Relaxed point defects in Cu2O (Pn-3m)

Each is one defect in a periodic cell, named by the atoms that it adds and removes. Nearby atoms may have rearranged, and its site needn't be the most stable one. Unless it was free, the lattice is the bulk crystal's, which may come from another functional.

One Cu vacancy (Cu35O18, charge -1), relaxed in r2SCAN:
53
Lattice="0 -4.2457 -8.4913 -8.4913 0 4.2457 -4.2457 8.4913 0" pbc="T T T"
O -3.165 1.04 -7.395
Cu -2.082 -0.042 -6.368
Cu -4.274 -2.124 -6.331
Cu -4.238 2.066 -6.311
Cu -6.396 4.255 -6.33
O -5.36 -1.084 -5.255
O -0.99 -1.118 -5.345
O -9.563 3.141 -5.335
O -5.324 3.159 -5.303
Cu -2.091 -2.146 -4.274
Cu -8.488 -0.016 -4.26
Cu -8.529 4.236 -4.261
Cu -6.44 -2.19 -4.222
Cu -4.247 -0.026 -4.221
Cu -10.582 2.071 -4.236
Cu -6.39 2.108 -4.229
Cu -2.123 2.123 -4.247
Cu -4.262 4.242 -4.241
O -7.539 -3.311 -3.313
O -3.134 1.011 -3.167
O -7.453 1.054 -3.154
O -7.446 5.31 -3.215
Cu -8.453 -2.207 -2.202
Cu -10.685 4.274 -2.188
Cu -4.246 -2.123 -2.123
Cu -6.366 -0.011 -2.108
Cu -2.056 -0.03 -2.068
Cu -8.531 2.149 -2.125
Cu -4.214 2.098 -2.128
Cu -6.376 4.258 -2.142
Cu -4.292 6.442 -2.056
O -9.606 3.237 -1.084
O -5.29 3.191 -1.098
O -5.297 -1.066 -1.035
O -5.207 7.547 -0.945
Cu -8.472 -0.01 -0.017
Cu -4.21 0.004 0.012
Cu -6.347 2.132 -0.025
Cu -2.156 2.17 -0.015
Cu -8.491 4.27 -0.027
Cu -4.25 4.255 0.006
Cu -10.648 6.385 0.024
Cu -6.3 6.427 -0.027
O -7.41 1.074 1.044
O -7.378 5.324 1.01
O -3.176 1.1 1.086
O -11.749 5.352 1.092
Cu -6.341 -0.016 2.079
Cu -8.49 2.165 2.057
Cu -6.368 4.243 2.122
Cu -10.656 4.277 2.117
Cu -8.466 6.364 2.085
O -9.568 3.194 3.139

One interstitial O atom (Cu36O19, charge -2), relaxed in r2SCAN:
55
Lattice="0 -4.2457 -8.4913 -8.4913 0 4.2457 -4.2457 8.4913 0" pbc="T T T"
O -3.191 1.258 -7.575
Cu -4.238 2.277 -6.439
Cu -6.37 4.268 -6.361
Cu -4.251 -2.239 -6.294
Cu -2.298 0.264 -6.315
O -5.319 3.207 -5.268
O -5.301 -1.222 -5.158
O -1.422 -0.667 -4.985
Cu -10.428 2.099 -4.462
Cu -8.507 4.076 -4.418
Cu -2.209 2.211 -4.297
O -10.603 4.279 -4.274
Cu -8.471 -0.007 -4.24
Cu -4.288 -0.029 -4.185
Cu -6.369 2.108 -4.225
Cu -4.234 4.274 -4.216
Cu -8.483 -4.049 -4.085
Cu -2.296 -2.05 -4.128
Cu -6.56 -2.072 -4.036
O -3.177 1.08 -3.197
O -7.466 5.133 -3.241
O -7.437 1.074 -3.136
O -7.842 -2.764 -2.806
Cu -8.595 2.181 -2.22
Cu -6.354 4.147 -2.165
Cu -8.496 6.24 -2.186
Cu -6.351 -0.029 -2.129
Cu -2.096 0.091 -2.069
Cu -4.225 2.121 -2.12
Cu -10.862 4.471 -2.086
Cu -4.179 6.482 -2.065
Cu -8.863 -1.718 -1.787
O -9.726 3.245 -1.221
O -5.255 -1.127 -1.127
O -5.278 3.156 -1.035
O -5.225 7.58 -1.008
Cu -8.459 4.103 -0.203
Cu -4.194 4.299 -0.058
Cu -6.187 6.301 -0.114
Cu -4.245 -0.031 -0.037
Cu -2.119 2.12 -0.025
Cu -10.587 6.357 -0.011
Cu -6.277 2.049 0.062
Cu -8.559 0.17 0.197
O -7.079 4.915 0.724
O -3.191 1.054 1.028
O -11.684 5.36 1.102
O -7.274 1.009 1.203
Cu -8.135 5.971 1.769
Cu -6.136 -0.222 2.063
Cu -6.205 4.003 2.071
Cu -10.588 4.266 2.109
Cu -8.388 2.064 2.227
O -9.147 7.017 2.798
O -9.532 3.174 3.157

One interstitial O atom (Cu36O19, charge -1, atomic moments summing to 1 μB), relaxed in r2SCAN:
55
Lattice="0 -4.2457 -8.4913 -8.4913 0 4.2457 -4.2457 8.4913 0" pbc="T T T"
O -3.185 1.261 -7.577
Cu -4.243 2.267 -6.437
Cu -6.367 4.27 -6.364
Cu -4.254 -2.226 -6.292
Cu -2.295 0.26 -6.315
O -5.324 3.202 -5.273
O -5.319 -1.228 -5.154
O -1.414 -0.692 -4.998
Cu -10.43 2.104 -4.459
Cu -8.492 4.042 -4.42
Cu -2.203 2.193 -4.303
O -10.592 4.291 -4.274
Cu -8.472 -0.008 -4.247
Cu -4.288 -0.046 -4.177
Cu -6.358 2.094 -4.224
Cu -4.246 4.264 -4.21
Cu -8.487 -4.033 -4.076
Cu -2.305 -2.056 -4.123
Cu -6.559 -2.082 -4.025
O -3.175 1.07 -3.197
O -7.509 5.136 -3.243
O -7.439 1.065 -3.141
O -7.82 -2.79 -2.815
Cu -8.589 2.165 -2.207
Cu -6.38 4.16 -2.165
Cu -8.513 6.251 -2.172
Cu -6.347 -0.016 -2.119
Cu -2.083 0.082 -2.074
Cu -4.229 2.119 -2.126
Cu -10.857 4.453 -2.085
Cu -4.179 6.473 -2.076
Cu -8.856 -1.738 -1.806
O -9.715 3.244 -1.217
O -5.259 -1.112 -1.107
O -5.287 3.166 -1.048
O -5.193 7.589 -1.008
Cu -8.451 4.118 -0.201
Cu -4.199 4.31 -0.071
Cu -6.176 6.313 -0.118
Cu -4.231 -0.016 -0.035
Cu -2.137 2.143 -0.033
Cu -10.59 6.359 -0.009
Cu -6.279 2.059 0.062
Cu -8.553 0.142 0.193
O -7.083 4.945 0.734
O -3.185 1.068 1.036
O -11.685 5.354 1.09
O -7.272 1 1.201
Cu -8.131 5.999 1.785
Cu -6.127 -0.203 2.085
Cu -6.212 4.008 2.069
Cu -10.594 4.251 2.091
Cu -8.391 2.071 2.21
O -9.161 7.035 2.817
O -9.53 3.177 3.149

One interstitial Cu atom (Cu37O18, charge +1), relaxed in r2SCAN:
55
Lattice="0 -4.2457 -8.4913 -8.4913 0 4.2457 -4.2457 8.4913 0" pbc="T T T"
Cu -0.253 -4.108 -8.362
O -3.174 1.058 -7.477
Cu -4.188 2.165 -6.413
Cu -6.358 4.244 -6.382
Cu -4.307 -2.175 -6.319
Cu -2.169 0.035 -6.343
O -9.47 3.114 -5.392
O -5.321 -1.045 -5.282
O -5.216 3.241 -5.334
O -1.146 -0.998 -5.231
Cu -10.483 1.861 -4.393
Cu -8.168 4.117 -4.401
Cu -6.319 2.189 -4.298
Cu -2.173 -2.092 -4.18
Cu -8.49 0.006 -4.227
Cu -4.246 0.012 -4.243
Cu -2.125 2.116 -4.222
Cu -10.566 4.29 -4.242
Cu -4.173 4.258 -4.197
Cu -6.509 -1.803 -4.088
O -7.448 1.178 -3.25
O -3.178 1.047 -3.173
O -7.451 5.292 -3.156
O -7.496 -3.097 -3.098
Cu -4.319 -2.13 -2.155
Cu -6.427 0.08 -2.179
Cu -8.535 2.192 -2.17
Cu -2.109 -0.008 -2.127
Cu -4.236 2.11 -2.131
Cu -6.363 4.257 -2.108
Cu -4.151 6.379 -2.106
Cu -8.562 -2.03 -2.045
Cu -10.754 4.387 -1.832
O -5.388 -1.035 -1.14
O -5.296 3.176 -1.086
O -5.246 7.457 -1.089
O -9.592 3.192 -1.044
Cu -4.294 -0.023 -0.051
Cu -6.286 6.353 -0.066
Cu -8.529 0.049 0.034
Cu -6.366 2.144 -0.018
Cu -2.171 2.062 0.043
Cu -8.466 4.22 -0.026
Cu -4.25 4.24 -0.021
Cu -10.6 6.363 -0.009
O -7.393 1.066 1.049
O -7.338 5.266 0.967
O -3.267 1.009 1.086
O -11.575 5.283 1.125
Cu -6.238 -0.141 1.833
Cu -8.396 6.311 2.031
Cu -6.316 4.235 2.079
Cu -8.439 2.069 2.179
Cu -10.541 4.182 2.181
O -9.524 3.09 3.263

O in place of one Cu atom (Cu35O19, charge +1), relaxed in r2SCAN:
54
Lattice="0 -4.2457 -8.4913 -8.4913 0 4.2457 -4.2457 8.4913 0" pbc="T T T"
O -3.188 1.252 -7.315
O -5.704 2.914 -7.202
Cu -2.148 0.033 -6.394
Cu -4.251 -2.099 -6.338
Cu -4.229 2.303 -6.155
Cu -6.323 4.314 -6.088
O -1.063 -1.104 -5.416
O -9.483 3.138 -5.364
O -5.372 -1.033 -5.322
O -5.226 3.333 -4.887
Cu -2.083 -2.183 -4.319
Cu -6.435 -2.131 -4.273
Cu -8.535 -0.106 -4.307
Cu -4.364 0.096 -4.273
Cu -2.272 2.198 -4.342
Cu -8.432 4.205 -4.287
Cu -10.567 2.138 -4.246
Cu -6.381 2.204 -4.023
Cu -4.05 4.385 -4.011
O -7.492 -3.243 -3.318
O -7.518 0.997 -3.234
O -3.292 1.163 -3.214
O -7.377 5.267 -3.205
Cu -2.225 -0.025 -2.299
Cu -8.465 -2.164 -2.237
Cu -4.178 -2.105 -2.18
Cu -6.382 -0.005 -2.188
Cu -8.59 2.073 -2.207
Cu -10.68 4.291 -2.214
Cu -4.169 6.453 -2.193
Cu -4.237 2.218 -2.028
Cu -6.329 4.297 -2.03
O -5.409 7.4 -1.324
O -5.186 -0.949 -1.163
O -9.636 3.173 -1.174
O -5.255 3.283 -0.923
Cu -8.501 4.187 -0.153
Cu -6.385 6.351 -0.212
Cu -8.466 -0.073 -0.089
Cu -4.214 0.081 0.018
Cu -2.181 2.079 0.044
Cu -6.337 2.153 0.048
Cu -10.434 6.495 -0.034
Cu -4.191 4.359 0.13
O -7.445 5.249 0.889
O -7.406 0.99 0.984
O -3.148 1.024 1.197
O -11.394 5.474 1.151
Cu -6.307 -0.065 2.03
Cu -8.488 2.032 2.034
Cu -6.44 4.2 2.032
Cu -8.474 6.286 2.032
Cu -10.491 4.247 2.171
O -9.568 3.006 3.152

O in place of one Cu atom (Cu35O19, charge -1, atomic moments summing to 2 μB), loosely relaxed in r2SCAN:
54
Lattice="0 -4.2457 -8.4913 -8.4913 0 4.2457 -4.2457 8.4913 0" pbc="T T T"
O -3.211 1.218 -7.292
O -5.733 2.862 -7.138
Cu -2.134 0.028 -6.375
Cu -4.276 -2.07 -6.267
Cu -4.255 2.263 -6.099
Cu -6.305 4.312 -6.043
O -1.03 -1.103 -5.409
O -9.497 3.096 -5.355
O -5.395 -0.987 -5.275
O -5.212 3.32 -4.791
Cu -2.07 -2.172 -4.311
Cu -6.458 -2.133 -4.28
Cu -8.571 -0.143 -4.348
Cu -2.225 2.204 -4.337
Cu -8.463 4.191 -4.286
Cu -4.338 0.122 -4.246
Cu -10.581 2.101 -4.228
Cu -6.384 2.155 -4.014
Cu -4.027 4.398 -3.962
O -7.558 -3.262 -3.389
O -7.547 0.946 -3.256
O -3.246 1.181 -3.197
O -7.409 5.282 -3.236
Cu -8.478 -2.176 -2.262
Cu -2.161 -0.016 -2.318
Cu -10.711 4.283 -2.306
Cu -4.146 -2.054 -2.192
Cu -6.367 0.008 -2.198
Cu -8.608 2.049 -2.245
Cu -4.148 6.449 -2.235
Cu -6.343 4.323 -2.069
Cu -4.219 2.223 -2.017
O -5.378 7.386 -1.339
O -5.128 -0.877 -1.174
O -9.667 3.181 -1.248
O -5.277 3.298 -0.954
Cu -8.561 4.172 -0.18
Cu -6.387 6.321 -0.223
Cu -8.437 -0.05 -0.092
Cu -10.36 6.543 -0.057
Cu -6.324 2.161 0.044
Cu -4.164 0.115 0.05
Cu -2.214 2.101 0.086
Cu -4.223 4.355 0.13
O -7.489 5.199 0.869
O -7.373 0.998 0.999
O -11.335 5.518 1.109
O -3.159 1.066 1.275
Cu -6.261 -0.048 2.044
Cu -8.516 2.002 2.026
Cu -6.467 4.209 2.049
Cu -8.453 6.279 2.035
Cu -10.49 4.256 2.136
O -9.627 2.975 3.124

O in place of one Cu atom (Cu35O19, charge -3), relaxed in r2SCAN:
54
Lattice="0 -4.2457 -8.4913 -8.4913 0 4.2457 -4.2457 8.4913 0" pbc="T T T"
O -3.197 1.16 -7.493
Cu -2.144 0.04 -6.472
O -6.039 1.801 -6.475
Cu -4.255 -2.1 -6.357
Cu -4.107 2.273 -6.224
Cu -7.78 2.378 -6.129
Cu -6.152 4.446 -6.113
O -5.356 -0.967 -5.416
O -1.049 -0.995 -5.392
O -9.4 3.082 -5.444
O -4.852 3.612 -5.038
Cu -2.161 1.983 -4.483
Cu -8.372 -0.019 -4.381
Cu -8.42 4.244 -4.368
Cu -6.388 -2.057 -4.333
Cu -2.118 -2.035 -4.276
Cu -4.255 0.081 -4.339
Cu -10.475 2.062 -4.325
Cu -6.037 2.373 -4.209
Cu -3.97 4.678 -3.91
O -7.523 -3.113 -3.383
O -7.189 1.081 -3.428
O -3.128 1.059 -3.203
O -7.453 5.361 -3.247
Cu -8.419 2.03 -2.453
Cu -10.73 4.2 -2.476
Cu -8.444 -2.049 -2.226
Cu -6.273 0.033 -2.231
Cu -4.28 -2.114 -2.12
Cu -4.188 2.151 -2.139
Cu -6.398 4.29 -2.137
Cu -2.239 -0.072 -2.038
Cu -4.462 6.524 -1.854
O -9.736 2.933 -1.547
O -5.29 -0.974 -1.053
O -5.314 3.183 -1.084
O -5.648 7.391 -0.811
Cu -8.831 3.977 -0.365
Cu -6.775 6.116 -0.05
Cu -8.472 0.03 -0.048
Cu -6.337 2.123 0.035
Cu -2.155 2.142 0.037
Cu -4.264 4.283 -0.018
Cu -4.153 0.01 0.059
Cu -10.626 6.613 0.114
O -8.019 4.971 0.853
O -7.388 1.006 1.078
O -3.096 1.05 1.188
O -11.537 5.76 1.471
Cu -6.663 4.088 1.91
Cu -6.18 0.011 2.068
Cu -8.459 2.159 2.057
Cu -10.625 4.38 2.292
O -9.579 3.142 3.165

O in place of one Cu atom (Cu35O19, charge -2, atomic moments summing to 1 μB), relaxed in r2SCAN:
54
Lattice="0 -4.2457 -8.4913 -8.4913 0 4.2457 -4.2457 8.4913 0" pbc="T T T"
O -3.168 1.216 -7.485
O -5.942 1.741 -6.632
Cu -2.13 0.077 -6.457
Cu -4.26 -2.073 -6.373
Cu -4.132 2.331 -6.271
Cu -7.668 2.396 -6.147
Cu -6.181 4.495 -6.123
O -9.329 3.057 -5.478
O -5.389 -0.963 -5.425
O -1.056 -0.978 -5.372
O -4.93 3.57 -5.068
Cu -2.191 2.015 -4.438
Cu -8.415 4.225 -4.364
Cu -6.403 -2.045 -4.311
Cu -2.119 -2.034 -4.261
Cu -8.391 -0.017 -4.334
Cu -4.279 0.049 -4.325
Cu -10.419 2.072 -4.337
Cu -6.081 2.39 -4.141
Cu -3.965 4.611 -3.963
O -7.528 -3.108 -3.356
O -7.228 1.104 -3.382
O -3.16 1.048 -3.205
O -7.442 5.331 -3.246
Cu -8.469 2.048 -2.411
Cu -10.728 4.24 -2.424
Cu -8.457 -2.039 -2.21
Cu -6.294 0.05 -2.201
Cu -4.283 -2.131 -2.149
Cu -2.249 -0.11 -2.081
Cu -4.189 2.15 -2.12
Cu -6.383 4.282 -2.121
Cu -4.446 6.464 -1.906
O -9.76 2.97 -1.483
O -5.274 -0.981 -1.073
O -5.289 3.202 -1.051
O -5.681 7.294 -0.886
Cu -8.832 4.016 -0.318
Cu -6.828 6.066 -0.073
Cu -8.456 0.033 -0.031
Cu -4.165 0.042 0.024
Cu -6.321 2.113 0.033
Cu -2.15 2.155 0.031
Cu -4.208 4.306 -0.011
Cu -10.618 6.6 0.088
O -8.075 5.018 0.938
O -7.362 1.007 1.097
O -3.114 1.074 1.166
O -11.529 5.699 1.411
Cu -6.703 4.118 1.923
Cu -6.14 -0.016 2.053
Cu -8.445 2.135 2.084
Cu -10.592 4.358 2.267
O -9.551 3.141 3.172

Cu in place of one O atom (Cu37O17, charge +1), relaxed in r2SCAN:
54
Lattice="0 -4.2457 -8.4913 -8.4913 0 4.2457 -4.2457 8.4913 0" pbc="T T T"
O -3.151 0.965 -7.356
Cu -4.263 -2.094 -6.358
Cu -2.006 -0.132 -6.396
Cu -4.273 4.16 -6.423
Cu -4.358 1.769 -6.198
Cu -6.674 4.096 -6.238
O -0.85 -1.236 -5.465
O -5.322 -1.026 -5.288
O -9.587 3.141 -5.3
O -5.419 3.043 -5.231
Cu -8.11 -3.797 -4.403
Cu -1.99 -2.197 -4.372
Cu -8.555 4.29 -4.26
Cu -6.388 -2.147 -4.173
Cu -8.476 -0.041 -4.209
Cu -4.182 -0.014 -4.23
Cu -10.654 2.121 -4.17
Cu -6.515 2.065 -4.113
Cu -4.386 4.087 -3.991
O -7.398 5.354 -3.266
O -3.087 1.055 -3.177
O -7.566 1.041 -3.013
Cu -8.124 -2.043 -2.522
Cu -10.508 4.658 -2.489
Cu -4.271 -2.115 -2.218
Cu -6.371 4.281 -2.153
Cu -6.401 -0.054 -2.083
Cu -4.206 2.112 -2.134
Cu -8.67 2.213 -2.079
Cu -1.995 0.086 -2.026
Cu -4.244 6.465 -2.044
O -9.756 3.407 -1.176
O -5.31 3.188 -1.097
O -5.278 -1.098 -1.049
O -5.13 7.615 -0.894
Cu -10.689 2.243 -0.066
Cu -8.559 4.331 -0.097
Cu -8.441 -0.114 -0.047
Cu -4.161 -0.035 -0.022
Cu -6.36 2.132 -0.012
Cu -2.044 2.105 0.016
Cu -4.257 4.233 0.013
Cu -10.65 6.327 -0.018
Cu -6.257 6.483 0.058
O -7.434 1.036 1.017
O -7.407 5.33 0.976
O -3.181 1.085 1.08
O -11.763 5.331 1.091
Cu -6.392 0.004 2.144
Cu -8.442 2.135 2.096
Cu -6.366 4.248 2.07
Cu -10.645 4.28 2.13
Cu -8.505 6.346 2.085
O -9.528 3.204 3.136

Cu in place of one O atom (Cu37O17, charge -1), relaxed in r2SCAN:
54
Lattice="0 -4.2457 -8.4913 -8.4913 0 4.2457 -4.2457 8.4913 0" pbc="T T T"
O -3.13 1.025 -7.397
Cu -2.018 -0.13 -6.46
Cu -4.132 -2.112 -6.371
Cu -6.333 -0.08 -6.358
Cu -4.055 4.003 -6.265
Cu -6.535 4.121 -6.292
Cu -4.45 1.668 -6.207
O -0.902 -1.255 -5.501
O -5.205 -1.097 -5.272
O -9.534 3.19 -5.335
O -5.489 2.978 -5.181
Cu -2.021 -2.184 -4.365
Cu -8.134 -3.858 -4.321
Cu -6.605 -2.022 -4.319
Cu -8.475 4.283 -4.27
Cu -8.479 -0.121 -4.198
Cu -4.086 -0.042 -4.234
Cu -10.68 2.289 -4.16
Cu -6.62 2.097 -4.03
Cu -4.481 4.069 -3.904
O -3.058 1.12 -3.215
O -7.363 5.345 -3.218
O -7.626 0.998 -2.957
Cu -10.451 4.728 -2.647
Cu -8.173 -2.145 -2.531
Cu -4.212 -2.108 -2.167
Cu -4.169 2.121 -2.101
Cu -8.637 2.277 -2.071
Cu -6.401 4.214 -2.088
Cu -6.463 -0.123 -2.042
Cu -2.018 0.114 -2.049
Cu -4.28 6.524 -2.008
O -9.712 3.509 -1.207
O -5.251 -1.099 -1.029
O -5.297 3.148 -1.029
O -5.219 7.629 -0.871
Cu -8.463 -0.15 -0.101
Cu -4.104 -0.023 -0.053
Cu -1.988 2.145 -0.054
Cu -10.729 2.359 -0.129
Cu -8.517 4.348 -0.078
Cu -10.705 6.35 -0.06
Cu -6.397 2.07 -0.015
Cu -4.212 4.225 0.021
Cu -6.286 6.458 0.103
O -7.487 0.985 0.997
O -3.083 1.082 1.02
O -7.374 5.272 1.054
O -11.859 5.417 1.067
Cu -6.436 -0.02 2.145
Cu -8.438 2.112 2.13
Cu -10.734 4.34 2.064
Cu -8.47 6.344 2.102
O -9.579 3.289 3.023

Cu in place of one O atom (Cu37O17, charge -3), relaxed in r2SCAN:
54
Lattice="0 -4.2457 -8.4913 -8.4913 0 4.2457 -4.2457 8.4913 0" pbc="T T T"
Cu -1.128 -2.352 -8.003
O -3.356 0.998 -7.453
Cu -3.945 2.665 -6.552
Cu -6.356 4.2 -6.338
Cu -4.244 -2.28 -6.235
Cu -6.345 -0.305 -6.222
Cu -2.333 0.112 -6.233
O -9.398 2.837 -5.486
O -5.486 2.904 -5.276
O -5.48 -1.471 -5.053
O -1.258 -0.724 -5.007
Cu -8.6 -0.031 -4.384
Cu -10.689 1.982 -4.361
Cu -2.237 2.266 -4.383
Cu -12.219 4.122 -4.373
Cu -8.488 4.06 -4.385
Cu -2.274 -2.016 -4.172
Cu -4.409 -0.216 -4.188
Cu -6.557 1.848 -4.24
Cu -4.38 4.052 -4.228
Cu -6.999 -2.201 -3.91
O -3.248 1.027 -3.384
O -7.599 5.267 -3.259
O -7.655 0.983 -3.017
Cu -10.421 4.078 -2.786
Cu -4.331 2.07 -2.322
Cu -2.151 0.081 -2.216
Cu -6.491 4.219 -2.215
Cu -4.325 -2.135 -2.106
Cu -8.329 -1.127 -2.089
Cu -6.238 0.127 -2.061
Cu -8.588 2.264 -2.051
Cu -12.432 5.089 -2.13
Cu -4.257 6.462 -2.123
O -5.343 3.155 -1.222
O -9.617 3.451 -1.07
O -5.29 7.622 -1.088
O -5.192 -0.981 -0.945
Cu -10.855 6.422 -0.256
Cu -4.319 4.237 -0.135
Cu -8.306 4.264 -0.081
Cu -6.277 2.126 0.009
Cu -6.179 6.405 -0.02
Cu -4.006 0.054 0.055
Cu -8.494 0.194 0.218
O -7.045 5.106 0.981
O -11.841 5.335 0.96
O -2.986 1.218 1.069
O -7.244 1.12 1.218
Cu -10.844 4.222 2.067
Cu -8.199 6.072 2.057
Cu -6.246 -0.149 2.16
Cu -8.487 2.072 2.26
O -9.785 3.123 3.078

Cu in place of one O atom (Cu37O17, charge -2, atomic moments summing to 0.9 μB), relaxed in r2SCAN:
54
Lattice="0 -4.2457 -8.4913 -8.4913 0 4.2457 -4.2457 8.4913 0" pbc="T T T"
Cu -1.146 -2.339 -8.035
O -3.332 0.989 -7.467
Cu -3.94 2.645 -6.567
Cu -6.353 4.215 -6.331
Cu -4.248 -2.274 -6.246
Cu -6.347 -0.295 -6.243
Cu -2.329 0.099 -6.233
O -9.412 2.881 -5.466
O -5.455 2.931 -5.293
O -5.489 -1.461 -5.073
O -1.261 -0.761 -5.018
Cu -8.592 -0.01 -4.39
Cu -10.67 1.981 -4.355
Cu -2.206 2.234 -4.355
Cu -12.225 4.119 -4.364
Cu -8.494 4.094 -4.368
Cu -2.284 -2.032 -4.158
Cu -4.414 -0.218 -4.194
Cu -6.518 1.905 -4.224
Cu -4.381 4.061 -4.237
Cu -6.985 -2.173 -3.908
O -3.25 1.01 -3.374
O -7.592 5.258 -3.221
O -7.619 0.998 -3.045
Cu -10.425 4.056 -2.754
Cu -4.319 2.056 -2.301
Cu -2.156 0.047 -2.215
Cu -6.485 4.206 -2.175
Cu -12.437 5.087 -2.156
Cu -4.294 6.442 -2.172
Cu -4.322 -2.127 -2.095
Cu -8.351 -1.129 -2.11
Cu -6.249 0.104 -2.074
Cu -8.567 2.242 -2.052
O -5.34 3.127 -1.195
O -9.598 3.414 -1.058
O -5.271 7.602 -1.093
O -5.205 -0.978 -0.943
Cu -10.839 6.427 -0.242
Cu -4.319 4.215 -0.114
Cu -8.317 4.265 -0.059
Cu -4.028 0.075 0.049
Cu -6.27 2.113 0.047
Cu -6.18 6.398 -0.026
Cu -8.518 0.171 0.223
O -11.84 5.33 0.927
O -7.074 5.138 1.002
O -2.986 1.212 1.071
O -7.279 1.105 1.223
Cu -10.827 4.22 2.025
Cu -8.222 6.116 2.065
Cu -6.254 -0.132 2.156
Cu -8.509 2.108 2.213
O -9.775 3.152 3.07
